Relaxed structures: P63mc MgTe(10-10) on P21/c La2SiO5(100)

3 cells of MgTe(10-10) on 2 of La2SiO5(100), with [0001] along [010]; the film is strained by +2.6% and +0.9% in the plane and −1.7% along its normal. The learned potential PET-MAD placed the film on the substrate, for up to three pairs of terminations. DFT then relaxed up to 6 Å on each side of the interface, with the rest of the substrate held and the rest of the film rigid, and the same atoms of each slab alone.

The interface (48 La, 30 Mg, 120 O, 24 Si and 30 Te atoms), relaxed in r2SCAN+rVV10:
252
Lattice="0 7.5015 0 -14.0234 0 0 0 0 57.6" pbc="T T F"
O -7.329 1.685 7.128
O -0.318 1.685 7.128
O -10.835 2.057 7.118
O -3.823 2.057 7.118
O -8.642 4.184 7.078
O -1.63 4.184 7.078
La -10.946 4.416 7.096
La -3.935 4.416 7.096
La -7.441 6.833 7.095
La -0.429 6.833 7.095
O -12.148 7.061 7.075
O -5.136 7.061 7.075
Si -11.028 0.573 7.708
Si -4.016 0.573 7.708
Si -7.521 3.172 7.712
Si -0.51 3.172 7.712
O -13.211 4.177 7.745
O -6.2 4.177 7.745
O -9.707 7.069 7.744
O -2.695 7.069 7.744
O -10.892 4.634 9.348
O -3.881 4.634 9.348
O -7.386 6.611 9.347
O -0.374 6.611 9.347
O -11.273 0.82 9.351
O -4.261 0.82 9.351
O -7.767 2.931 9.355
O -0.756 2.931 9.355
La -13.231 4.695 10.231
La -6.219 4.695 10.231
La -9.725 6.557 10.229
La -2.714 6.557 10.229
La -13.505 1.007 10.474
La -6.493 1.007 10.474
La -9.999 2.742 10.477
La -2.987 2.742 10.477
O -8.762 0.927 11.359
O -1.751 0.927 11.359
O -12.268 2.817 11.361
O -5.256 2.817 11.361
O -8.498 4.762 11.428
O -1.486 4.762 11.428
O -12.003 6.491 11.428
O -4.991 6.491 11.428
O -13.409 0.531 12.94
O -6.398 0.531 12.94
O -9.903 3.22 12.94
O -2.892 3.22 12.94
Si -8.691 4.335 12.992
Si -1.679 4.335 12.992
Si -12.196 6.917 12.992
Si -5.185 6.917 12.992
O -10.931 0.281 13.569
O -3.919 0.281 13.569
O -7.425 3.47 13.569
O -0.413 3.47 13.569
La -8.595 1.155 13.787
La -1.583 1.155 13.787
La -12.101 2.596 13.787
La -5.089 2.596 13.787
O -12.435 5.646 13.947
O -8.929 5.607 13.947
O -5.423 5.646 13.947
O -1.917 5.607 13.947
O -13.738 1.856 15.577
O -10.232 1.895 15.577
O -6.726 1.856 15.577
O -3.22 1.895 15.577
La -7.06 4.905 15.737
La -0.048 4.905 15.737
La -10.566 6.347 15.737
La -3.554 6.347 15.737
O -11.736 4.032 15.954
O -4.724 4.032 15.954
O -8.23 7.221 15.954
O -1.218 7.221 15.954
Si -13.976 0.585 16.532
Si -6.964 0.585 16.532
Si -10.47 3.166 16.532
Si -3.459 3.166 16.532
O -9.257 4.281 16.584
O -2.246 4.281 16.584
O -12.763 6.971 16.584
O -5.751 6.971 16.584
O -7.161 0.994 18.109
O -0.149 0.994 18.109
O -10.667 2.757 18.109
O -3.655 2.757 18.109
O -13.908 4.699 18.165
O -6.896 4.699 18.165
O -10.402 6.553 18.165
O -3.39 6.553 18.165
La -9.161 4.686 19.058
La -2.149 4.686 19.058
La -12.667 6.566 19.058
La -5.655 6.566 19.058
La -9.456 0.935 19.26
La -2.444 0.935 19.26
La -12.962 2.816 19.26
La -5.95 2.816 19.26
O -11.721 0.948 20.153
O -4.709 0.948 20.153
O -8.215 2.802 20.153
O -1.203 2.802 20.153
O -11.456 4.744 20.209
O -4.444 4.744 20.209
O -7.95 6.508 20.209
O -0.938 6.508 20.209
O -9.36 0.531 21.734
O -2.348 0.531 21.734
O -12.865 3.22 21.734
O -5.854 3.22 21.734
Si -11.652 4.335 21.785
Si -4.641 4.335 21.785
Si -8.147 6.917 21.785
Si -1.135 6.917 21.785
O -13.893 0.281 22.363
O -6.881 0.281 22.363
O -10.387 3.47 22.363
O -3.375 3.47 22.363
La -11.557 1.155 22.581
La -4.545 1.155 22.581
La -8.051 2.596 22.581
La -1.04 2.596 22.581
O -11.891 5.607 22.74
O -8.385 5.646 22.74
O -4.879 5.607 22.74
O -1.373 5.646 22.74
O -13.194 1.895 24.371
O -9.688 1.856 24.371
O -6.182 1.895 24.371
O -2.676 1.856 24.371
La -10.022 4.905 24.531
La -3.01 4.905 24.531
La -13.528 6.347 24.531
La -6.516 6.347 24.531
O -7.686 4.032 24.748
O -0.674 4.032 24.748
O -11.192 7.221 24.748
O -4.18 7.221 24.748
Si -9.926 0.585 25.326
Si -2.915 0.585 25.326
Si -13.432 3.166 25.326
Si -6.421 3.166 25.326
O -12.219 4.281 25.377
O -5.208 4.281 25.377
O -8.713 6.971 25.377
O -1.702 6.971 25.377
O -10.125 1.004 26.901
O -3.113 0.974 26.903
O -13.606 2.743 26.9
O -6.613 2.758 26.91
O -9.862 4.702 26.954
O -2.874 4.705 26.969
O -13.352 6.586 26.961
O -6.336 6.556 26.972
La -12.14 4.723 27.824
La -8.654 6.581 27.818
La -5.136 4.679 27.88
La -1.62 6.535 27.858
La -1.873 2.81 28.021
La -12.411 0.93 28.109
La -5.381 0.909 28.114
La -8.882 2.854 28.08
O -11.148 2.848 28.891
O -4.093 2.764 28.883
O -7.672 0.926 28.959
O -0.656 0.903 28.974
O -0.367 4.705 28.977
O -7.539 4.835 29.001
O -3.884 6.545 29.044
O -10.937 6.541 29.101
O -1.829 3.187 30.46
O -6.247 3.265 30.595
Si -7.483 4.323 30.577
Si -0.591 4.298 30.574
O -5.314 0.387 30.685
O -12.34 0.573 30.665
O -8.789 3.309 30.684
Si -4.024 6.848 30.668
Si -11.07 7.002 30.691
O -9.856 0.516 31.101
O -13.392 3.333 31.06
La -4.082 2.807 31.244
La -11.095 2.88 31.212
O -2.835 0.299 31.276
La -7.579 0.901 31.261
La -0.594 1.003 31.311
O -3.997 5.42 31.45
O -0.951 5.64 31.384
O -7.386 5.601 31.57
O -11.249 5.701 31.629
Mg -2.405 5.719 32.734
Mg -6.789 5.466 33.443
Mg -11.468 5.763 33.566
Te -6.607 2.732 33.911
Te -2.057 2.988 33.88
Te -11.365 3.064 34.368
Te -13.912 6.775 34.583
Te -4.441 6.567 34.695
Te -9.036 6.687 34.736
Mg -4.264 1.807 35.148
Mg -8.965 1.939 35.196
Mg -13.799 2.003 35.168
Mg -13.755 5.858 37.331
Mg -9.048 5.807 37.436
Mg -4.381 5.767 37.397
Te -4.379 2.954 37.645
Te -13.755 3.04 37.707
Te -9.029 3.005 37.718
Mg -11.395 1.98 38.783
Mg -6.72 1.98 38.783
Mg -2.046 1.98 38.783
Te -11.394 6.672 38.751
Te -6.72 6.672 38.751
Te -2.045 6.672 38.751
Te -11.395 2.921 41.411
Te -6.72 2.921 41.411
Te -2.046 2.921 41.411
Mg -11.394 5.731 41.378
Mg -6.72 5.731 41.378
Mg -2.045 5.731 41.378
Te -13.732 6.672 42.627
Te -9.057 6.672 42.627
Te -4.383 6.672 42.627
Mg -13.732 1.98 42.659
Mg -9.057 1.98 42.659
Mg -4.383 1.98 42.659
Te -13.732 2.921 45.287
Te -9.057 2.921 45.287
Te -4.383 2.921 45.287
Mg -13.732 5.731 45.254
Mg -9.057 5.731 45.254
Mg -4.383 5.731 45.254
Mg -11.396 1.949 46.475
Mg -6.722 1.949 46.475
Mg -2.047 1.949 46.475
Te -11.394 6.649 46.512
Te -6.72 6.649 46.512
Te -2.045 6.649 46.512
Te -11.393 2.85 49.146
Te -6.718 2.85 49.146
Te -2.044 2.85 49.146
Mg -11.396 5.743 49.207
Mg -6.722 5.743 49.207
Mg -2.047 5.743 49.207
Mg -13.731 1.486 49.76
Mg -9.057 1.486 49.76
Mg -4.382 1.486 49.76
Te -13.734 6.444 50.553
Te -9.06 6.444 50.553
Te -4.386 6.444 50.553

The strained slab of P63mc MgTe(10-10) alone (30 Mg and 30 Te atoms), relaxed in r2SCAN+rVV10:
60
Lattice="0 7.5015 0 -14.0234 0 0 0 0 30.24" pbc="T T F"
Te -11.4 2.678 6.584
Te -6.725 2.677 6.582
Te -2.051 2.676 6.584
Mg -11.397 5.215 7.399
Mg -6.725 5.215 7.397
Mg -2.049 5.214 7.396
Mg -13.737 1.975 7.925
Mg -9.062 1.976 7.925
Mg -4.388 1.975 7.925
Te -13.734 6.587 7.999
Te -9.059 6.588 7.999
Te -4.386 6.587 7.998
Te -13.736 2.877 10.628
Te -9.061 2.877 10.628
Te -4.387 2.877 10.628
Mg -13.738 5.682 10.664
Mg -9.063 5.682 10.664
Mg -4.388 5.681 10.663
Mg -11.399 1.968 11.888
Mg -6.724 1.968 11.888
Mg -2.05 1.968 11.888
Te -11.398 6.659 11.856
Te -6.724 6.659 11.856
Te -2.05 6.659 11.856
Te -11.399 2.908 14.516
Te -6.724 2.908 14.516
Te -2.05 2.908 14.516
Mg -11.398 5.718 14.483
Mg -6.724 5.718 14.483
Mg -2.05 5.718 14.483
Te -13.736 6.659 15.732
Te -9.061 6.659 15.732
Te -4.387 6.659 15.732
Mg -13.736 1.968 15.764
Mg -9.061 1.968 15.764
Mg -4.387 1.968 15.764
Te -13.736 2.908 18.392
Te -9.061 2.908 18.392
Te -4.387 2.908 18.392
Mg -13.736 5.718 18.359
Mg -9.061 5.718 18.359
Mg -4.387 5.718 18.359
Mg -11.4 1.937 19.58
Mg -6.726 1.937 19.58
Mg -2.051 1.937 19.58
Te -11.398 6.636 19.617
Te -6.724 6.636 19.617
Te -2.05 6.636 19.617
Te -11.397 2.837 22.251
Te -6.723 2.837 22.251
Te -2.048 2.837 22.251
Mg -11.4 5.73 22.312
Mg -6.726 5.73 22.312
Mg -2.051 5.73 22.312
Mg -13.735 1.473 22.865
Mg -9.061 1.473 22.865
Mg -4.386 1.473 22.865
Te -13.739 6.431 23.658
Te -9.064 6.431 23.658
Te -4.39 6.431 23.658
